Relaxed point defects in Na2MgZnCu2Te4 (P21/m)

Each is one defect in a periodic cell, named by the atoms that it adds and removes. Nearby atoms may have rearranged, and its site needn't be the most stable one. Unless it was free, the lattice is the bulk crystal's, which may come from another functional.

One interstitial H atom (Cu12HMg6Na12Te24Zn6, charge +1), loosely relaxed in r2SCAN:
61
Lattice="-10.775 0 -0.6731 -0.7013 0 -11.2045 0 -13.1234 0" pbc="T T T"
Cu -10.327 -7.641 -11.134
Cu -10.329 -3.28 -11.136
Te -7.725 -12.027 -10.958
Te -7.755 -7.658 -10.99
Te -7.757 -3.274 -10.991
Cu -10.258 -12.023 -10.751
Zn -6.387 -5.466 -10.26
Zn -6.391 -9.828 -10.208
Te -11.357 -5.463 -10.201
Zn -6.393 -1.108 -10.21
Te -0.64 -9.818 -9.536
Te -0.64 -1.107 -9.537
Na -2.974 -12.026 -9.365
Na -2.952 -7.594 -9.423
Na -2.952 -3.341 -9.419
Te -5.128 -9.847 -7.859
Na -7.711 -7.617 -7.851
Te -5.146 -5.464 -7.894
Te -5.13 -1.08 -7.86
Na -7.702 -12.027 -7.826
Na -7.714 -3.312 -7.849
Mg -0.874 -5.469 -6.861
Mg -0.927 -9.847 -6.845
Mg -0.93 -1.087 -6.846
Cu -5.03 -7.648 -6.358
Cu -5.035 -3.282 -6.359
Cu -5.072 -12.027 -6.307
Te -9.181 -9.813 -6.143
Te -9.186 -5.469 -6.097
Te -9.184 -1.121 -6.143
Te -2.266 -7.643 -5.778
Te -2.269 -3.291 -5.783
Te -2.246 -12.029 -5.648
Cu -6.419 -9.834 -5.561
Cu -6.415 -5.469 -5.593
Cu -6.419 -1.105 -5.563
Mg -10.449 -12.027 -5.087
Mg -10.576 -7.644 -5.026
Mg -10.579 -3.292 -5.031
Na -3.777 -9.79 -4.06
Na -3.731 -5.468 -4.053
Na -3.778 -1.148 -4.059
Te -6.367 -12.033 -4.01
Te -6.287 -7.635 -4.033
Te -6.288 -3.306 -4.032
Na -8.365 -9.619 -2.51
Na -8.38 -1.322 -2.549
Na -8.522 -5.473 -2.414
Te -10.84 -3.281 -2.355
Te -10.839 -7.682 -2.35
Zn -5.043 -12.033 -1.706
Te -0.279 -12.041 -1.699
Zn -5.036 -7.633 -1.667
Zn -5.039 -3.301 -1.665
H -9.57 -12.04 -1.405
Te -3.715 -9.849 -0.92
Te -3.654 -5.47 -0.913
Te -3.711 -1.094 -0.919
Cu -1.164 -9.809 -0.7
Cu -1.068 -5.483 -0.731
Cu -1.157 -1.159 -0.702

One interstitial H atom (Cu12HMg6Na12Te24Zn6, charge -1), loosely relaxed in r2SCAN:
61
Lattice="-10.775 0 -0.6731 -0.7013 0 -11.2045 0 -13.1234 0" pbc="T T T"
Cu -10.3 -12.024 -11.101
Te -7.718 -11.992 -11.097
Cu -10.364 -7.654 -11.052
Cu -10.304 -3.288 -11.103
Te -7.722 -3.317 -11.091
Te -7.771 -7.653 -10.977
Zn -6.394 -9.847 -10.247
Zn -6.396 -5.463 -10.237
Na -2.97 -12.139 -9.654
Na -2.972 -3.174 -9.652
Zn -7.267 -1.091 -9.695
Te -0.639 -9.854 -9.513
Na -2.963 -7.657 -9.487
Te -0.643 -5.458 -9.512
Te -0.601 -1.095 -9.544
H -8.504 -1.087 -8.669
Te -5.146 -1.091 -7.97
Te -5.16 -9.843 -7.887
Te -5.161 -5.46 -7.88
Na -7.855 -12.12 -7.792
Na -7.719 -7.656 -7.847
Na -7.848 -3.188 -7.793
Mg -0.942 -9.833 -6.853
Mg -0.944 -5.479 -6.852
Mg -0.759 -1.097 -6.849
Cu -5.084 -12.069 -6.404
Cu -5.068 -7.654 -6.352
Cu -5.079 -3.234 -6.396
Te -9.213 -5.475 -6.153
Te -9.211 -9.837 -6.149
Te -2.258 -12.049 -5.806
Te -2.258 -3.264 -5.8
Te -9.226 -1.097 -5.82
Te -2.289 -7.656 -5.714
Cu -6.431 -9.858 -5.578
Cu -6.434 -5.459 -5.572
Cu -6.371 -1.095 -5.617
Mg -10.619 -11.975 -4.99
Mg -10.549 -7.655 -5.014
Mg -10.619 -3.339 -4.987
Na -3.784 -9.9 -4.086
Na -3.784 -5.414 -4.079
Na -3.723 -1.094 -4.109
Te -6.285 -12.033 -4.049
Te -6.332 -7.661 -4.03
Te -6.287 -3.284 -4.045
Na -8.56 -1.096 -2.459
Te -10.804 -11.956 -2.323
Na -8.451 -9.846 -2.306
Te -10.785 -7.655 -2.339
Na -8.45 -5.464 -2.301
Te -10.809 -3.367 -2.321
Zn -4.991 -12.106 -1.689
Zn -5.05 -7.657 -1.682
Zn -5 -3.2 -1.683
Te -3.577 -1.095 -1.057
Cu -1.022 -1.099 -1
Te -3.686 -9.838 -0.941
Te -3.695 -5.474 -0.938
Cu -1.121 -9.802 -0.731
Cu -1.134 -5.519 -0.723

One interstitial H atom (Cu12HMg6Na12Te24Zn6, atomic moments summing to 0.6 μB), loosely relaxed in r2SCAN:
61
Lattice="-10.775 0 -0.6731 -0.7013 0 -11.2045 0 -13.1234 0" pbc="T T T"
Cu -10.191 -12.029 -11.208
Cu -10.352 -7.642 -11.124
Cu -10.359 -3.295 -11.123
Te -7.78 -7.638 -10.922
Te -7.786 -3.294 -10.923
Te -7.635 -12.024 -10.787
Te -11.374 -9.881 -10.319
Zn -6.401 -5.466 -10.183
Zn -6.375 -9.783 -10.129
Zn -6.386 -1.149 -10.131
Te -0.603 -1.053 -9.646
Na -2.929 -7.659 -9.525
Te -0.642 -5.471 -9.53
Na -2.932 -3.28 -9.53
Na -2.96 -12.03 -9.425
Te -5.105 -9.812 -7.8
Na -7.645 -7.647 -7.792
Te -5.105 -5.464 -7.844
Na -7.644 -3.289 -7.791
Te -5.109 -1.12 -7.804
Na -7.611 -12.029 -7.726
Mg -0.869 -9.811 -6.958
Mg -0.869 -1.122 -6.96
Mg -0.909 -5.469 -6.855
Cu -5.013 -12.03 -6.275
Cu -5.004 -7.637 -6.27
Cu -5.003 -3.295 -6.268
Te -9.184 -9.837 -6.158
Te -9.181 -5.47 -6.152
Te -9.184 -1.103 -6.159
Te -2.264 -12.028 -5.963
Te -2.235 -7.677 -5.757
Te -2.237 -3.258 -5.764
Cu -6.39 -9.855 -5.495
Cu -6.386 -5.469 -5.534
Cu -6.384 -1.088 -5.493
Mg -10.595 -12.031 -5.192
Mg -10.526 -7.652 -5.035
Mg -10.529 -3.286 -5.038
Te -6.307 -12.034 -3.965
Na -3.678 -9.903 -4.021
Te -6.332 -7.654 -3.996
Na -3.745 -5.468 -4.039
Te -6.333 -3.288 -3.996
Na -3.663 -1.032 -4.018
Te -10.828 -7.64 -2.366
Na -8.495 -5.469 -2.405
Te -10.832 -3.301 -2.369
Na -8.673 -9.953 -2.3
Na -8.676 -0.996 -2.309
Te -0.647 -12.034 -1.963
H -9.194 -12.038 -1.573
Zn -5.07 -12.028 -1.586
Zn -5.103 -7.633 -1.639
Zn -5.109 -3.303 -1.637
Te -3.748 -9.796 -0.861
Te -3.706 -5.468 -0.894
Te -3.754 -1.142 -0.858
Cu -1.164 -9.805 -0.802
Cu -1.125 -5.472 -0.751
Cu -1.17 -1.141 -0.8
